Relaxed surfaces of AgAsNa2 (Cmcm)

Miller indices refer to the conventional cell with roughly a = 8.8 Å, b = 7.5 Å, c = 5.6 Å. A slab's termination, or an adsorbate's site, needn't be the most stable one. Unless it was free, the lattice is the bulk crystal's, which may come from another functional.

A (100) slab (6 Ag, 6 As and 12 Na atoms), relaxed in r2SCAN+rVV10:
24
Lattice="5.5602 0 0 0 7.3575 0 0 0 26.6088" pbc="T T F"
Na 1.39 2.515 7.587
Na 4.17 4.843 7.587
Ag 0 0 8.902
Ag 2.78 0 8.902
As 4.17 2.123 8.907
As 1.39 5.234 8.907
Na 1.39 2.636 10.532
Na 4.17 4.721 10.532
Na 4.17 1.06 11.742
Na 1.39 6.297 11.742
As 1.39 1.556 13.304
Ag 0 3.679 13.304
Ag 2.78 3.679 13.304
As 4.17 5.801 13.304
Na 4.17 1.06 14.867
Na 1.39 6.297 14.867
Na 1.39 2.636 16.077
Na 4.17 4.721 16.077
Ag 0 0 17.707
Ag 2.78 0 17.707
As 4.17 2.123 17.701
As 1.39 5.234 17.701
Na 1.39 2.515 19.022
Na 4.17 4.843 19.022

A (110) slab (6 Ag, 6 As and 12 Na atoms), relaxed in r2SCAN+rVV10:
24
Lattice="5.5602 0 0 0 5.7016 0 0 0 31.3323" pbc="T T F"
Na 4.17 5.297 7.636
As 4.17 2.407 8.443
Na 1.39 3.504 9.095
Ag 2.788 0.985 10.061
Ag 5.553 0.985 10.061
Na 4.17 3.812 11.073
As 1.39 5.269 11.626
Na 1.39 2.406 12.685
Na 4.17 0.458 13.027
As 4.17 3.287 14.055
Na 1.39 4.771 14.651
Ag 0 1.909 15.666
Ag 2.78 1.909 15.666
Na 4.17 4.749 16.681
As 1.39 0.531 17.277
Na 1.39 3.36 18.305
Na 4.17 1.412 18.647
As 4.17 4.251 19.706
Na 1.39 0.006 20.26
Ag 0.007 2.833 21.272
Ag 2.773 2.833 21.272
Na 4.17 0.314 22.238
As 1.39 1.412 22.89
Na 1.39 4.223 23.696

A (001) slab (12 Ag, 12 As and 24 Na atoms), relaxed in r2SCAN+rVV10:
48
Lattice="5.7016 0 0 1.909 11.2424 0 0 0 31.5007" pbc="T T F"
Na 3.108 6.567 6.475
As 5.929 7.337 6.999
Na 4.575 9.78 7.576
Ag 1.797 8.739 8.341
Ag 1.087 5.802 8.75
Na 3.835 6.773 9.94
As 3.184 9.888 10.141
Na 5.165 3.392 10.211
Na 2.563 1.293 10.327
As 2.302 4.204 10.3
Na 5.944 8.917 10.622
Ag 5.548 0.253 11.411
Ag 6.617 5.861 11.598
As 4.27 1.812 12.921
Na 2.434 8.397 12.937
Na 1.392 2.892 13.01
Na 3.76 4.856 12.961
As 5.261 7.445 13.054
Na 4.665 10.476 13.068
Ag 5.652 0.181 14.282
Ag 6.631 5.823 14.409
Na 6.116 8.807 15.735
As 3.238 9.824 15.709
Na 2.8 1.211 15.751
Na 5.162 3.186 15.765
As 2.284 4.203 15.791
Na 3.755 6.832 15.75
Ag 5.677 0.202 17.092
Ag 6.607 5.803 17.218
As 4.306 1.824 18.446
Na 3.71 4.855 18.433
Na 2.347 8.514 18.491
Na 4.715 10.477 18.539
Na 1.479 2.776 18.564
As 5.225 7.433 18.58
Ag 5.663 0.24 19.903
Ag 6.503 5.874 20.09
Na 4.99 3.296 20.878
Na 3.517 6.914 21.173
As 3.256 9.825 21.201
Na 6.119 9.013 21.29
As 2.229 4.267 21.36
Na 2.88 1.152 21.561
Ag 0.133 0.181 22.751
Ag 0.843 3.118 23.159
Na 3.62 4.159 23.925
As 4.974 1.716 24.501
Na 2.153 0.946 25.026

A (310) slab (8 Ag, 8 As and 16 Na atoms), relaxed in r2SCAN+rVV10:
32
Lattice="5.5602 0 0 0 11.8648 0 0 0 24.48" pbc="T T F"
As 4.17 7.015 7.528
Na 4.17 2.352 7.683
Na 4.17 9.725 8.052
Ag 2.786 5.036 8.225
Ag 5.554 5.036 8.225
Na 1.39 7.651 8.541
Na 1.39 0.23 8.725
As 1.39 3.044 8.953
As 4.17 0.135 9.945
Na 4.17 3.22 10.539
Na 4.17 7.034 10.457
Ag 0.006 10.043 10.818
Ag 2.774 10.043 10.818
Na 1.39 5.084 11.152
Na 1.39 1.329 11.463
As 1.39 8.113 11.664
As 4.17 5.127 12.816
Na 4.17 0.047 13.017
Na 4.17 8.157 13.328
Ag 2.786 3.198 13.662
Ag 5.554 3.198 13.662
Na 1.39 10.02 13.941
Na 1.39 6.206 14.023
As 1.39 1.241 14.535
As 4.17 10.197 15.527
Na 4.17 1.146 15.755
Na 4.17 5.59 15.939
Ag 0.006 8.205 16.255
Ag 2.774 8.205 16.255
Na 1.39 3.516 16.428
Na 1.39 10.889 16.797
As 1.39 6.225 16.952
